Relaxed structures from a DFT study of Ti(cyclo[CCHCHCHCHCH]) adsorbed on N/Ti-terminated TiN(100)

They can include metastable forms and reference structures, such as a clean host or a free molecule. Learned potentials proposed many of the starting structures, and made any amorphous part.

A slab (C6H5N48Ti49, net moment 0.1 μB), relaxed in rev-vdW-DF2 with the first 48 atoms held:
108
Lattice="10.7848 0 0 -4.148 9.9552 0 0 0 25" pbc="T T F"
N 0.01 0 6
Ti 2.084 0.415 6
N 4.158 0.83 6
Ti 6.232 1.244 6
N 8.306 1.659 6
Ti -0.405 2.074 6
N 1.669 2.489 6
Ti 3.743 2.904 6
N 5.817 3.318 6
Ti 7.891 3.733 6
N -0.82 4.148 6
Ti 1.254 4.563 6
N 3.328 4.978 6
Ti 5.402 5.392 6
N 7.476 5.807 6
Ti -1.234 6.222 6
N 0.84 6.637 6
Ti 2.914 7.052 6
N 4.988 7.466 6
Ti 7.062 7.881 6
N -1.649 8.296 6
Ti 0.425 8.711 6
N 2.499 9.126 6
Ti 4.573 9.54 6
Ti 0.01 0 8.115
N 2.084 0.415 8.115
Ti 4.158 0.83 8.115
N 6.232 1.244 8.115
Ti 8.306 1.659 8.115
N -0.405 2.074 8.115
Ti 1.669 2.489 8.115
N 3.743 2.904 8.115
Ti 5.817 3.318 8.115
N 7.891 3.733 8.115
Ti -0.82 4.148 8.115
N 1.254 4.563 8.115
Ti 3.328 4.978 8.115
N 5.402 5.392 8.115
Ti 7.476 5.807 8.115
N -1.234 6.222 8.115
Ti 0.84 6.637 8.115
N 2.914 7.052 8.115
Ti 4.988 7.466 8.115
N 7.062 7.881 8.115
Ti -1.649 8.296 8.115
N 0.425 8.711 8.115
Ti 2.499 9.126 8.115
N 4.573 9.54 8.115
Ti 2.097 0.382 10.226
Ti 6.23 1.24 10.226
N 8.307 1.66 10.239
Ti -0.406 2.063 10.215
N 1.667 2.484 10.242
Ti 3.746 2.906 10.218
N 5.817 3.319 10.24
Ti 7.888 3.729 10.213
N -0.821 4.151 10.24
Ti 1.258 4.574 10.215
N 3.328 4.979 10.239
Ti 5.395 5.388 10.214
N 7.477 5.807 10.244
Ti -1.229 6.257 10.223
Ti 2.894 7.053 10.224
N 4.995 7.465 10.242
Ti 7.102 7.893 10.231
N 2.497 9.123 10.24
Ti 4.576 9.543 10.209
N -4.132 9.954 10.243
N 4.158 0.83 10.258
N 0.838 6.639 10.255
N -1.648 8.296 10.253
Ti 0.409 8.704 10.318
Ti 0.008 0.005 12.236
Ti 8.313 1.677 12.236
Ti 1.653 2.5 12.226
Ti 5.83 3.319 12.236
Ti -0.832 4.13 12.224
Ti 3.338 4.987 12.236
Ti 7.475 5.799 12.233
Ti 5.003 7.451 12.231
Ti 4.133 0.896 12.285
Ti 0.837 6.565 12.285
Ti 2.606 9.148 12.257
N 2.07 0.433 12.356
N 6.247 1.258 12.4
N -0.401 2.077 12.382
N 3.742 2.909 12.391
N 7.893 3.733 12.385
N 1.252 4.556 12.391
N 5.404 5.393 12.381
N -1.248 6.197 12.351
N 2.931 7.048 12.403
N 7.038 7.873 12.367
N 0.46 8.721 12.352
N 4.593 9.544 12.383
Ti -1.69 8.284 12.468
Ti 0.581 8.72 14.315
C -1.427 8.324 14.633
H 2.285 0.514 14.988
H -1.018 6.17 14.976
C -0.774 7.188 15.286
C -1.254 9.617 15.294
C 0.227 7.393 16.25
C -0.244 9.804 16.254
H 4.106 0.847 16.648
H 0.791 6.542 16.639
C 0.572 8.711 16.668
H 1.393 8.87 17.365

A slab (C6H5N48Ti49), relaxed in rev-vdW-DF2 with the first 48 atoms held:
108
Lattice="10.7848 0 0 -4.148 9.9552 0 0 0 25" pbc="T T F"
N 0.01 0 6
Ti 2.084 0.415 6
N 4.158 0.83 6
Ti 6.232 1.244 6
N 8.306 1.659 6
Ti -0.405 2.074 6
N 1.669 2.489 6
Ti 3.743 2.904 6
N 5.817 3.318 6
Ti 7.891 3.733 6
N -0.82 4.148 6
Ti 1.254 4.563 6
N 3.328 4.978 6
Ti 5.402 5.392 6
N 7.476 5.807 6
Ti -1.234 6.222 6
N 0.84 6.637 6
Ti 2.914 7.052 6
N 4.988 7.466 6
Ti 7.062 7.881 6
N -1.649 8.296 6
Ti 0.425 8.711 6
N 2.499 9.126 6
Ti 4.573 9.54 6
Ti 0.01 0 8.115
N 2.084 0.415 8.115
Ti 4.158 0.83 8.115
N 6.232 1.244 8.115
Ti 8.306 1.659 8.115
N -0.405 2.074 8.115
Ti 1.669 2.489 8.115
N 3.743 2.904 8.115
Ti 5.817 3.318 8.115
N 7.891 3.733 8.115
Ti -0.82 4.148 8.115
N 1.254 4.563 8.115
Ti 3.328 4.978 8.115
N 5.402 5.392 8.115
Ti 7.476 5.807 8.115
N -1.234 6.222 8.115
Ti 0.84 6.637 8.115
N 2.914 7.052 8.115
Ti 4.988 7.466 8.115
N 7.062 7.881 8.115
Ti -1.649 8.296 8.115
N 0.425 8.711 8.115
Ti 2.499 9.126 8.115
N 4.573 9.54 8.115
Ti 2.071 0.416 10.216
N 4.147 0.837 10.243
Ti 6.238 1.233 10.206
Ti -0.407 2.06 10.223
N 1.668 2.49 10.244
Ti 3.737 2.916 10.216
N 5.819 3.317 10.232
Ti 7.903 3.716 10.216
N -0.811 4.142 10.24
Ti 1.267 4.57 10.223
Ti 5.399 5.388 10.196
N 7.49 5.798 10.231
Ti -1.214 6.218 10.216
N 4.993 7.463 10.215
Ti 7.064 7.885 10.196
N -1.647 8.295 10.232
Ti 0.438 8.71 10.206
N 2.487 9.133 10.235
N 8.306 1.646 10.257
N 3.333 4.992 10.259
N 0.851 6.642 10.257
Ti 2.922 7.088 10.308
Ti 4.542 9.519 10.308
N 6.636 9.946 10.259
Ti 4.102 0.867 12.238
Ti 1.662 2.494 12.239
Ti 5.822 3.324 12.218
Ti -0.801 4.135 12.233
Ti 7.53 5.772 12.222
Ti 5.137 7.366 12.212
Ti -1.653 8.289 12.218
N 6.212 1.311 12.318
Ti 8.315 1.691 12.256
Ti 3.341 4.952 12.261
Ti 0.814 6.616 12.256
N 0.356 8.704 12.319
Ti -4.11 9.953 12.261
N 2.07 0.412 12.39
N -0.408 2.057 12.402
N 3.74 2.918 12.39
N 7.906 3.719 12.387
N 1.268 4.573 12.402
N 5.441 5.363 12.364
N -1.215 6.214 12.387
N 7.104 7.856 12.364
Ti 2.304 9.256 12.362
N 2.976 7.108 12.524
N 4.545 9.461 12.523
Ti 3.783 8.272 14.164
C 2.095 9.401 14.554
H 7.384 1.3 14.958
H 0.819 7.638 14.965
C 7.248 0.247 15.242
C 1.74 8.168 15.246
C 2.627 7.569 16.138
C 3.994 9.614 16.134
C 3.873 8.217 16.448
H 8.989 0.225 16.532
H 2.429 6.572 16.54
H 4.59 7.739 17.112
